Relaxed structures from a DFT study of the aqueous cleavage of the Ge-O bond of GeF3-OSiH3 (a cluster model of SiGe's oxide) by HF with H3O⁺; 3 further explicit waters, its parts already together

They can include metastable forms and fragments. Learned potentials proposed many of the starting structures.

The reactants' complex (4 F, 1 Ge, 13 H, 5 O and 1 Si atoms, charge +1, singlet), relaxed in B3LYP-D4 in a continuum of water:
24
pbc="F F F"
F 1.099 -1.833 -1.772
Ge 1.397 -2.063 -0.081
F 2.878 -1.258 0.273
F 1.655 -3.756 0.135
O 0.127 -1.438 0.908
Si -1.404 -1.964 1.417
F -1.564 2.218 1.27
O 1.925 1.869 -0.41
O 0.143 0.885 -2.202
O -2.064 0.915 -0.65
O 0.762 1.207 1.66
H -1.218 -3.153 2.274
H -2.212 -2.294 0.226
H -1.956 -0.825 2.173
H -1.815 1.657 0.398
H 1.348 1.523 -1.141
H 1.31 1.497 0.768
H 2.782 1.423 -0.509
H 0.39 -0.032 -2.417
H 0.06 1.339 -3.056
H -1.279 0.911 -1.264
H -2.809 1.272 -1.159
H -0.138 1.656 1.598
H 0.581 0.244 1.56

The products' complex (4 F, 1 Ge, 13 H, 5 O and 1 Si atoms, charge +1, singlet), relaxed in B3LYP-D4 in a continuum of water:
24
pbc="F F F"
F 0.515 -0.374 -2.717
Ge -1.033 -0.736 -1.796
F -2.411 -1.05 -0.686
F -2.009 0.201 -2.967
O -0.44 1.046 1.784
Si -1.395 0.091 2.801
F -1.225 -2.297 -2.645
O -0.689 0.975 -0.854
O 0.14 -1.619 -0.478
O 2.358 0.974 -1.556
O 1.88 -0.047 0.712
H -0.968 0.303 4.202
H -1.135 -1.293 2.357
H -2.82 0.449 2.633
H 1.671 0.479 -2.103
H -0.637 0.984 0.15
H 1.261 0.456 1.288
H -1.305 1.68 -1.122
H 0.847 -1.077 -0.004
H -0.356 -2.105 0.205
H 3.244 0.741 -1.892
H 2.261 0.616 -0.588
H -0.349 1.989 2.007
H 2.596 -0.389 1.272

An intermediate (4 F, 1 Ge, 13 H, 5 O and 1 Si atoms, charge +1, singlet), relaxed in B3LYP-D4 in a continuum of water:
24
pbc="F F F"
F -0.111 -1.139 -2.757
Ge 0.024 -1.493 -1.002
F 1.332 -2.692 -1.242
F -1.306 -2.697 -1.033
O -1.381 -0.143 -0.664
Si -3.067 -0.359 -0.851
F 0.194 -1.633 0.815
O 1.289 0.007 -0.928
O -0.649 2.033 0.602
O 0.677 0.489 2.213
O 3.001 0.381 1.046
H -3.304 -0.882 -2.208
H -3.62 1 -0.68
H -3.565 -1.273 0.194
H 0.389 -0.382 1.813
H 2.001 0.075 -0.219
H 3.583 -0.349 1.318
H 1.69 0.222 -1.789
H -1.387 2.554 0.961
H -0.106 2.655 0.087
H 0.175 1.19 1.673
H 1.646 0.558 1.931
H 3.574 1.16 0.944
H -1.078 0.718 -0.225

An intermediate (4 F, 1 Ge, 13 H, 5 O and 1 Si atoms, charge +1, singlet), relaxed in B3LYP-D4 in a continuum of water:
24
pbc="F F F"
F 0.355 1.992 2.122
Ge -0.158 0.393 1.484
F -1.815 0.581 2.182
F -0.564 -1.381 1.117
O -0.709 0.986 -0.177
Si -2.29 1.285 -0.637
F 1.543 0.052 0.94
O -0.085 -2.335 -1.183
O 2.069 -1.018 -1.442
O 0.964 1.246 -2.016
O 0.438 -0.354 3.288
H -2.213 1.622 -2.078
H -3.128 0.081 -0.448
H -2.856 2.429 0.113
H 2.169 -0.768 -0.495
H -0.352 -1.978 -0.272
H -0.754 -2.04 -1.831
H 0.813 -1.873 -1.406
H 1.519 0.399 -1.959
H 2.909 -1.405 -1.743
H 1.557 2.005 -1.864
H 0.278 1.183 -1.213
H 0.158 0.169 4.061
H 0.151 -1.27 3.456

An intermediate (4 F, 1 Ge, 13 H, 5 O and 1 Si atoms, charge +1, singlet), relaxed in B3LYP-D4 in a continuum of water:
24
pbc="F F F"
F -0.267 0.919 3.628
Ge -0.04 -0.124 2.225
F -0.533 -1.551 3.215
F 1.529 -0.882 1.896
O -1.345 -0.388 1.029
Si -2.795 -1.214 1.258
F 0.548 1.366 1.321
O 2.013 1.547 -0.781
O 0.029 1.821 -2.462
O 2.081 -1.054 -0.858
O -0.415 -0.56 -1.437
H -2.563 -2.674 1.264
H -3.42 -0.775 2.524
H -3.632 -0.836 0.098
H 1.498 1.561 0.081
H 1.33 1.773 -1.495
H 2.228 0.566 -0.91
H 2.113 -1.287 0.09
H -0.608 2.527 -2.256
H 0.191 1.874 -3.419
H 0.539 -0.869 -1.285
H 2.681 -1.657 -1.327
H -0.811 -0.429 -0.518
H -0.353 0.346 -1.88

An intermediate (4 F, 1 Ge, 13 H, 5 O and 1 Si atoms, charge +1, singlet), relaxed in B3LYP-D4 in a continuum of water:
24
pbc="F F F"
F 1.117 3.121 0.294
Ge 0.313 1.566 0.265
F 0.415 1.419 2.071
F -1.434 1.438 0.333
O 1.296 0.115 -0.031
Si 2.621 -0.47 0.829
F -1.782 -1.97 1.018
O -0.413 -1.637 -1.099
O -1.523 0.042 -2.736
O -0.925 -0.835 2.933
O 0.04 1.856 -1.661
H 3.436 0.675 1.29
H 2.154 -1.274 1.978
H 3.37 -1.313 -0.126
H -1.408 -1.447 1.855
H 0.337 -1.056 -0.776
H -0.997 -1.794 -0.287
H -0.928 -1.067 -1.764
H -1.403 -0.137 -3.684
H -2.471 0.226 -2.615
H -1.648 -0.58 3.53
H -0.46 -0.002 2.7
H 0.857 1.933 -2.188
H -0.563 1.19 -2.127

An intermediate (4 F, 1 Ge, 13 H, 5 O and 1 Si atoms, charge +1, singlet), relaxed in B3LYP-D4 in a continuum of water:
24
pbc="F F F"
F 1.579 0.612 0.208
Ge 0.278 0.492 1.432
F -0.875 0.088 2.752
F 0.677 2.085 2.153
O -1.036 1.117 0.297
Si -2.686 1.163 0.588
F -0.327 1.926 -1.854
O 0.929 -1.987 -1.608
O -0.056 -1.354 0.775
O 1.681 -0.373 2.626
O 0.987 0.113 -3.056
H -2.981 2.043 1.74
H -3.203 -0.2 0.837
H -3.281 1.719 -0.647
H -0.609 1.587 -0.924
H 0.395 -2.696 -2.009
H 1.827 -2.353 -1.523
H 0.95 -0.751 -2.489
H 0.18 -2.069 1.393
H 0.34 -1.589 -0.118
H 2.602 -0.175 2.371
H 1.602 -0.169 3.576
H 0.45 0.838 -2.595
H 0.578 -0.067 -3.924
